Relaxed surfaces of Cu6B12O25 (C2)

Miller indices refer to the conventional cell with roughly a = 16.3 Å, b = 5.6 Å, c = 11.4 Å, beta = 135.2°. A slab's termination, or an adsorbate's site, needn't be the most stable one. Unless it was free, the lattice is the bulk crystal's, which may come from another functional.

A (20-1) slab (24 B, 12 Cu and 50 O atoms, net moment 1.6 μB), relaxed in r2SCAN with the first 41 atoms held:
86
Lattice="5.636 0 0 2.818 8.0872 0 0 0 30.2975" pbc="T T F"
B 3.847 2.696 11.586
O 0.724 0 11.897
Cu 2.616 0 11.897
O 6.261 4.011 11.913
O 3.443 4.076 11.88
B 6.665 5.391 12.207
O 5.518 6.224 12.648
O 4.397 2.104 12.812
Cu 6.262 2.619 13.22
B 3.026 4.331 13.261
O 2.028 5.379 13.255
O 2.776 0.688 13.777
O 2.458 3.098 13.821
B 3.441 2.006 13.929
B 4.849 6.032 13.957
O 4.167 4.736 14.121
O 3.878 7.13 14.094
B 1.625 0.286 14.632
O 0.632 1.333 14.625
Cu 7.661 6.707 14.609
O 5.824 6.128 15.064
O 4.118 2.185 15.233
B 5.263 1.347 15.662
O 7.679 8.049 15.949
O 2.043 0.013 16.008
Cu 4.139 4.031 15.978
B 5.263 6.714 16.294
O 4.118 5.876 16.723
O 5.824 1.933 16.892
Cu 2.025 1.354 17.347
O 6.268 6.729 17.331
B 7.261 7.775 17.324
O 4.167 3.325 17.835
O 3.878 0.931 17.863
B 4.849 2.029 17.999
B 3.441 6.056 18.027
O 2.458 4.963 18.135
O 2.776 7.374 18.179
O 2.028 2.682 18.701
B 3.026 3.73 18.695
Cu 6.262 5.442 18.736
O 1.651 2.499 6.99
O 1.987 0.156 7.689
B 2.237 1.497 7.675
O 4.745 0.05 7.876
Cu 1.541 4.056 7.939
B 7.883 6.975 8.383
O 6.955 5.892 8.529
O 3.027 1.97 8.794
O 3.474 6.721 9.008
B 4.471 7.824 9.025
Cu 4.861 1.373 9.169
O 1.06 0.934 9.712
O 1.365 3.332 9.74
B 6.216 6.065 9.847
B 2.037 2.031 9.901
O 5.573 7.374 9.942
O 5.266 4.967 9.956
O 4.842 2.698 10.542
B 5.835 3.742 10.547
Cu 3.44 5.468 10.529
O 7.201 5.982 10.956
O 2.697 1.847 11.186
O 4.395 5.973 19.142
O 5.523 1.852 19.276
B 1.003 2.689 19.74
Cu 8.037 8.072 19.908
O 6.25 4.06 20.044
O 3.412 4.027 20.113
B 3.821 5.428 20.383
O 2.683 6.336 20.84
O 3.957 0.684 21.005
O 1.478 2.061 21.028
O 4.881 5.436 21.399
Cu 3.352 2.637 21.532
B 5.925 4.4 21.458
B 6.065 1.991 21.975
O 5.292 3.142 22.053
O 7.051 4.79 22.246
B 7.721 6.043 22.224
B 4.267 0.467 22.406
O 5.712 0.835 22.587
O 6.818 7.132 22.717
Cu 4.893 6.759 22.787
O 3.293 1.353 22.97
O 3.215 6.151 23.212

A (001) slab (24 B, 12 Cu and 50 O atoms, net moment 2 μB), relaxed in r2SCAN with the first 40 atoms held:
86
Lattice="5.636 0 0 2.818 8.1634 0 0 0 30.2886" pbc="T T F"
B 5.844 6.812 11.406
O 6.985 5.954 11.814
O 5.276 1.941 12.053
Cu 3.444 1.341 12.534
O 4.846 6.822 12.453
B 3.847 7.87 12.462
O 1.3 3.356 12.962
O 1.579 0.935 13.05
B 6.259 2.052 13.145
B 7.667 6.122 13.109
O 3.006 5.015 13.208
O 2.7 7.431 13.296
O 3.45 2.75 13.816
B 2.445 3.787 13.798
Cu 4.843 5.472 13.785
O 6.696 5.989 14.207
O 5.594 1.904 14.464
B 4.443 2.76 14.863
O 4.861 4.137 15.131
O 3.542 0.026 15.157
Cu 5.434 0.026 15.157
O 2.043 4.078 15.183
B 7.261 5.455 15.452
O 2.776 6.311 15.851
O 3.878 2.226 16.108
Cu 2.025 2.743 16.529
B 5.263 4.428 16.516
O 6.268 5.465 16.498
O 5.518 0.784 17.018
O 5.824 3.2 17.106
B 4.849 2.093 17.206
B 3.441 6.163 17.169
O 4.397 7.28 17.264
O 4.118 4.859 17.353
Cu 6.262 6.874 17.78
B 1.029 0.345 17.853
O 2.028 1.393 17.861
O 2.458 6.274 18.261
O 4.167 2.261 18.501
B 3.026 1.403 18.909
O 3.9 7.435 6.073
O 4.844 3.937 6.996
Cu 1.536 0.396 7.252
B 4.742 5.094 7.598
O 5.697 6.051 7.8
O 1.046 2.051 7.976
Cu 4.879 2.597 8.28
O 3.479 5.424 8.31
B 2.618 4.451 8.773
O 2.676 0.767 8.938
O 2.999 3.152 8.867
B 1.974 2.05 9.066
B 6.309 6.153 9.06
O 7.243 7.273 9.162
O 7.074 4.844 9.362
B 3.828 0.333 9.744
Cu 3.482 6.886 9.656
O 4.819 1.388 9.773
O 5.299 6.238 10.161
O 1.331 2.274 10.393
B 5.832 1.395 10.805
O 0.632 0.009 11.073
O 3.441 0.025 11.143
Cu 6.929 4.08 11.162
O 0.625 0.036 19.246
O 3.451 0.028 19.158
Cu 4.126 4.133 19.16
B 3.023 6.811 19.495
O 4.138 5.938 19.921
O 2.499 1.974 20.166
O 7.602 6.794 20.52
B 6.585 7.867 20.578
Cu 0.695 1.277 20.709
O 4.303 3.37 20.959
O 4.43 0.916 21.159
B 3.519 2.037 21.264
B 4.704 6.276 21.284
O 5.44 7.478 21.329
B 5.458 3.789 21.574
O 5.819 5.104 21.552
Cu 2.029 5.637 21.935
O 6.336 2.812 22.018
O 3.705 6.183 22.288
O 2.905 2.179 22.527
B 1.97 3.146 22.649
O 2.14 4.353 23.194

A (31-1) slab (36 B, 18 Cu and 75 O atoms, net moment 4 μB), relaxed in r2SCAN with the first 43 atoms held:
129
Lattice="8.5641 0 0 -2.8064 11.412 0 0 0 25.0896" pbc="T T F"
Cu 3.17 5.936 10.877
O -0.733 10.071 11.205
O 0.665 4.451 11.251
Cu 6.788 2.838 11.494
O 0.639 7.309 11.485
O 7.903 0.083 11.555
O 6.818 5.865 11.622
O 3.618 0.423 11.661
O 1.611 9.581 11.727
Cu 3.347 10.552 11.655
O 3.72 3.103 11.816
O 3.019 7.685 11.807
Cu -1.994 8.793 11.813
B 0.443 10.45 12.003
O 4.485 5.321 12.117
B 1.664 8.159 12.138
Cu 2.467 1.828 12.447
O 5.315 7.521 12.449
Cu 0.042 5.7 12.53
B 5.655 6.114 12.509
B 4.381 3.999 12.741
B 8.318 0.724 12.825
O 8.001 2.132 12.782
B 3.997 7.943 12.872
O 5.733 3.507 13.038
O 1.194 0.573 13.08
O 4.004 9.404 13.138
O 1.458 3.322 13.239
O 0.099 10.368 13.403
O -2.205 9.744 13.525
O 1.774 5.646 13.55
O 1.443 8.014 13.588
B 0.098 3.024 13.705
O -0.66 4.302 13.79
B -1.217 10.788 13.823
O 7.58 0.08 13.926
O 6.033 5.736 13.877
O 3.623 4.043 14.017
B 6.441 4.329 14.035
B 5.003 10.035 14.018
B 2.175 4.313 14.058
O 3.619 7.171 14.059
B 2.183 6.91 14.213
O 3.84 0.891 6.918
O 1.202 6.071 7.383
Cu 4.564 2.329 7.561
O 2.909 3.318 7.602
O 0.133 1.828 7.826
O -1.905 7.794 7.779
O 2.476 8.108 7.775
O 3.48 5.875 7.899
Cu -2.488 11.312 7.922
O 5.005 4.067 7.975
Cu 5.166 6.809 8.004
O 2.701 10.687 7.99
Cu -0.039 5.079 8.128
B 2.245 6.72 8.135
O 6.278 1.527 8.186
B 3.591 4.457 8.305
B 7.533 2.283 8.62
O 7.265 3.73 8.55
Cu 1.51 9.465 8.59
Cu 1.9 2.018 8.744
B 6.136 0.182 8.865
B -1.352 8.42 8.901
O -1.52 9.878 8.883
B 5.968 4.208 9.071
O 0.213 8.253 9.172
O 4.733 11.178 9.246
O 5.933 5.641 9.376
O 0.524 10.978 9.417
O 1.955 6.66 9.598
O 3.638 1.914 9.759
O 3.345 4.304 9.754
O -0.335 6.046 9.757
B -0.845 10.687 9.89
O 1.186 0.575 9.987
B 0.653 7.099 10
O 7.817 1.986 10.056
O 6.637 7.798 10.147
O 5.471 0.32 10.206
O 5.512 3.414 10.218
B 6.881 6.344 10.236
B 4.041 0.569 10.255
B 8.255 0.615 10.256
B 4.055 3.185 10.401
Cu 1.354 9.67 14.67
O 0.207 2.374 15.038
O -1.223 11.059 15.245
Cu 4.969 6.557 15.266
O 6.067 3.864 15.378
O 4.912 9.637 15.405
Cu 4.235 2.898 15.479
O 1.775 4.123 15.494
Cu 7.533 1.046 15.594
O 1.165 11.408 15.649
O 2.55 1.854 15.679
O 1.923 6.818 15.657
O -1.227 8.02 15.714
B 1.41 2.734 15.893
B 2.596 0.392 15.99
O 2.623 9.064 15.968
B 3.791 9.884 16.341
O 3.441 11.289 16.307
Cu 0.74 5.543 16.414
Cu -1.835 9.652 16.441
O 6.313 5.989 16.525
B 2.595 7.728 16.599
B 6.464 4.588 16.661
B 4.927 0.256 16.759
O 4.02 7.284 16.837
B -1.512 7.223 16.859
O 4.92 1.761 16.973
O -0.654 4.329 16.992
O 0.976 2.658 17.269
B -0.301 3.043 17.313
O -0.534 11.287 17.36
O 7.234 2.102 17.462
B 5.907 2.575 17.458
B 4.808 8.245 17.477
O -0.238 6.914 17.569
O 4.3 9.487 17.641
O 5.666 3.89 17.658
O 6.158 8.085 17.695
O 1.932 7.724 17.86
B 0.612 7.978 17.928
B 0.461 10.494 17.913
O 1.731 10.95 17.936
O 0.07 9.2 18.249

A (40-1) slab (36 B, 18 Cu and 75 O atoms, net moment 0.9 μB), relaxed in r2SCAN with the first 52 atoms held:
129
Lattice="5.636 0 0 -2.818 18.0945 0 0 0 25.7468" pbc="T T F"
O 2.7 13.111 10.737
O 1.3 3.762 10.881
Cu 1.321 1.779 11.049
O 3.45 4.797 11.039
O 0.625 10.847 11.019
O 3.443 10.805 11.079
O 0.632 16.855 11.059
O -1.518 17.89 11.217
O -0.118 8.541 11.362
B 1.029 9.484 11.38
O -0.042 5.755 11.505
B 1.625 15.924 11.537
O 1.06 14.572 11.618
O -0.79 12.631 11.659
B 0.623 4.511 11.964
B 2.031 13.531 11.991
B -0.373 17.336 11.978
B 0.208 11.699 12.137
Cu -0.793 14.427 12.268
O -0.36 3.584 12.553
O 1.579 9.508 12.741
O 1.349 12.448 12.722
O 3.006 0.319 12.811
Cu 3.444 4.283 12.874
Cu -0.202 7.217 12.873
O 3.542 7.217 12.873
Cu 3.444 10.152 12.873
O 3.006 14.116 12.936
O -0.775 16.228 12.859
O 2.043 16.301 12.888
O 1.349 1.987 13.025
O 1.579 4.927 13.005
O -0.36 10.851 13.194
Cu 4.843 0.008 13.478
B 0.208 2.736 13.609
B 2.031 0.904 13.755
B 0.623 9.924 13.782
B 2.445 15.194 13.769
O 4.846 1.804 14.088
O -1.758 17.958 14.129
O -0.042 8.68 14.242
B -1.193 16.605 14.21
B 1.029 4.951 14.367
O -0.118 5.894 14.385
O 1.3 14.639 14.53
O 0.625 3.587 14.727
O 3.443 3.63 14.668
O 3.45 9.638 14.707
Cu 1.321 12.656 14.698
O -2.186 15.674 14.688
O 1.3 10.673 14.866
O 2.7 1.324 15.01
O 2.674 2.049 7.198
O 0.635 5.983 7.431
O 0.51 17.85 7.4
B 3.569 1.037 7.451
O 1.098 3.685 7.807
O 4.852 1.591 7.869
B 1.344 4.991 8.065
O 2.293 13.04 8.18
B 2.023 2.621 8.293
O 1.651 15.588 8.318
Cu 4.763 3.504 8.46
B -0.085 6.389 8.535
B 3.044 12.035 8.658
B 0.061 0.957 8.762
O 2.424 10.808 8.861
Cu 0.552 16.901 9.019
O 1.226 1.632 9.102
O 0.185 7.57 9.143
O -1.229 16.619 9.114
O -0.808 5.397 9.172
O 2.068 5.383 9.182
Cu 0.549 11.466 9.18
O 2.98 3.204 9.277
O -1.323 12.194 9.293
O 4.168 9.221 9.412
Cu 2.458 14.475 9.373
O 2.497 17.981 9.461
Cu 2.061 7.255 9.838
B 3.066 9.927 9.942
B 2.462 4.261 10.142
B -0.828 8.194 10.124
B -2.106 17.086 10.088
O 2.023 9.031 10.423
O 3.871 7.087 10.482
B 4.435 5.749 10.605
O 2.779 15.87 10.618
B -1.795 12.167 10.755
B 3.867 2.266 15.048
O -0.049 16.683 15.141
O 2.081 5.43 15.243
B -1.105 8.766 15.253
O 3.982 7.409 15.454
B 2.401 10.088 15.615
B -0.738 6.282 15.715
B 0.742 15.508 15.657
B 3.031 4.488 15.777
Cu 2.09 7.192 15.892
Cu 2.463 0.063 16.379
O 4.38 2.204 16.405
O 4.173 5.186 16.381
O 1.902 8.984 16.432
O -0.364 14.65 16.375
Cu 0.766 2.72 16.509
O -0.578 9.326 16.501
O 2.85 11.157 16.526
O 1.676 16.01 16.542
O 0.33 6.725 16.624
O 1.07 12.786 16.623
Cu -2.248 15.391 16.58
O 2.411 3.655 16.809
B -0.061 13.48 16.992
Cu -1.01 10.987 17.25
B 0.758 9.266 17.296
B 3.282 2.54 17.406
O 2.22 1.477 17.519
B 1.825 11.663 17.472
O -0.969 17.019 17.542
O 0.833 10.662 17.808
O -0.979 12.849 17.82
B 0.116 7.109 17.995
B 3.34 13.332 18.244
O 3.082 14.623 18.223
Cu 4.423 4.717 18.342
O 0.62 8.319 18.336
O 2.47 12.32 18.548
O 3.866 3.033 18.571
O -0.512 6.282 18.823

A (40-1) slab (36 B, 18 Cu and 75 O atoms, net moment 2.8 μB), relaxed in r2SCAN with the first 52 atoms held:
129
Lattice="5.636 0 0 -2.818 18.0945 0 0 0 25.7468" pbc="T T F"
O 2.7 13.111 10.737
O 1.3 3.762 10.881
Cu 1.321 1.779 11.049
O 3.45 4.797 11.039
O 0.625 10.847 11.019
O 3.443 10.805 11.079
O 0.632 16.855 11.059
O -1.518 17.89 11.217
O -0.118 8.541 11.362
B 1.029 9.484 11.38
O -0.042 5.755 11.505
B 1.625 15.924 11.537
O 1.06 14.572 11.618
O -0.79 12.631 11.659
B 0.623 4.511 11.964
B 2.031 13.531 11.991
B -0.373 17.336 11.978
B 0.208 11.699 12.137
Cu -0.793 14.427 12.268
O -0.36 3.584 12.553
O 1.579 9.508 12.741
O 1.349 12.448 12.722
O 3.006 0.319 12.811
Cu 3.444 4.283 12.874
Cu -0.202 7.217 12.873
O 3.542 7.217 12.873
Cu 3.444 10.152 12.873
O 3.006 14.116 12.936
O -0.775 16.228 12.859
O 2.043 16.301 12.888
O 1.349 1.987 13.025
O 1.579 4.927 13.005
O -0.36 10.851 13.194
Cu 4.843 0.008 13.478
B 0.208 2.736 13.609
B 2.031 0.904 13.755
B 0.623 9.924 13.782
B 2.445 15.194 13.769
O 4.846 1.804 14.088
O -1.758 17.958 14.129
O -0.042 8.68 14.242
B -1.193 16.605 14.21
B 1.029 4.951 14.367
O -0.118 5.894 14.385
O 1.3 14.639 14.53
O 0.625 3.587 14.727
O 3.443 3.63 14.668
O 3.45 9.638 14.707
Cu 1.321 12.656 14.698
O -2.186 15.674 14.688
O 1.3 10.673 14.866
O 2.7 1.324 15.01
O 2.693 2.097 7.184
B 3.574 1.072 7.436
O 0.635 5.986 7.432
O 0.482 17.895 7.407
O 1.093 3.689 7.818
O 4.865 1.601 7.862
B 1.342 4.996 8.069
O 2.264 13.019 8.188
B 2.028 2.631 8.29
O 1.548 15.554 8.334
Cu 4.765 3.509 8.466
B -0.086 6.393 8.535
B 0.079 0.947 8.735
B 3.039 12.027 8.659
O 2.426 10.797 8.862
Cu 0.591 16.981 9.046
O 1.241 1.618 9.089
O 0.185 7.572 9.144
O -1.19 16.557 9.13
O -0.81 5.401 9.171
O 2.068 5.385 9.184
Cu 0.56 11.488 9.183
O 2.981 3.205 9.282
O -1.328 12.196 9.29
O 4.169 9.219 9.413
Cu 2.42 14.466 9.373
O 2.52 17.946 9.407
Cu 2.062 7.255 9.841
B 3.067 9.924 9.944
B 2.461 4.262 10.143
B -0.827 8.194 10.126
B -2.076 17.051 10.074
O 2.025 9.029 10.427
O 3.871 7.087 10.484
B 4.435 5.751 10.606
O 2.771 15.865 10.61
B -1.796 12.168 10.753
B 3.867 2.266 15.047
O -0.049 16.683 15.142
O 2.082 5.43 15.243
B -1.105 8.767 15.252
O 3.982 7.409 15.455
B 2.401 10.088 15.615
B -0.737 6.283 15.713
B 0.742 15.508 15.659
B 3.031 4.488 15.777
Cu 2.091 7.193 15.889
Cu 2.465 0.062 16.377
O 4.379 2.204 16.405
O 4.174 5.185 16.382
O 1.902 8.983 16.432
O -0.364 14.651 16.377
Cu 0.767 2.719 16.506
O -0.578 9.326 16.501
O 2.85 11.157 16.527
O 1.677 16.012 16.543
O 0.331 6.725 16.623
O 1.069 12.786 16.623
Cu -2.248 15.39 16.582
O 2.411 3.654 16.81
B -0.061 13.48 16.993
Cu -1.01 10.987 17.249
B 0.758 9.267 17.295
B 3.28 2.539 17.403
O 2.219 1.476 17.517
B 1.824 11.663 17.472
O -0.965 17.021 17.544
O 0.833 10.661 17.808
O -0.98 12.849 17.82
B 0.12 7.108 17.993
B 3.34 13.332 18.246
O 3.084 14.624 18.226
Cu 4.429 4.715 18.339
O 0.62 8.318 18.336
O 2.47 12.32 18.548
O 3.866 3.035 18.569
O -0.502 6.275 18.823
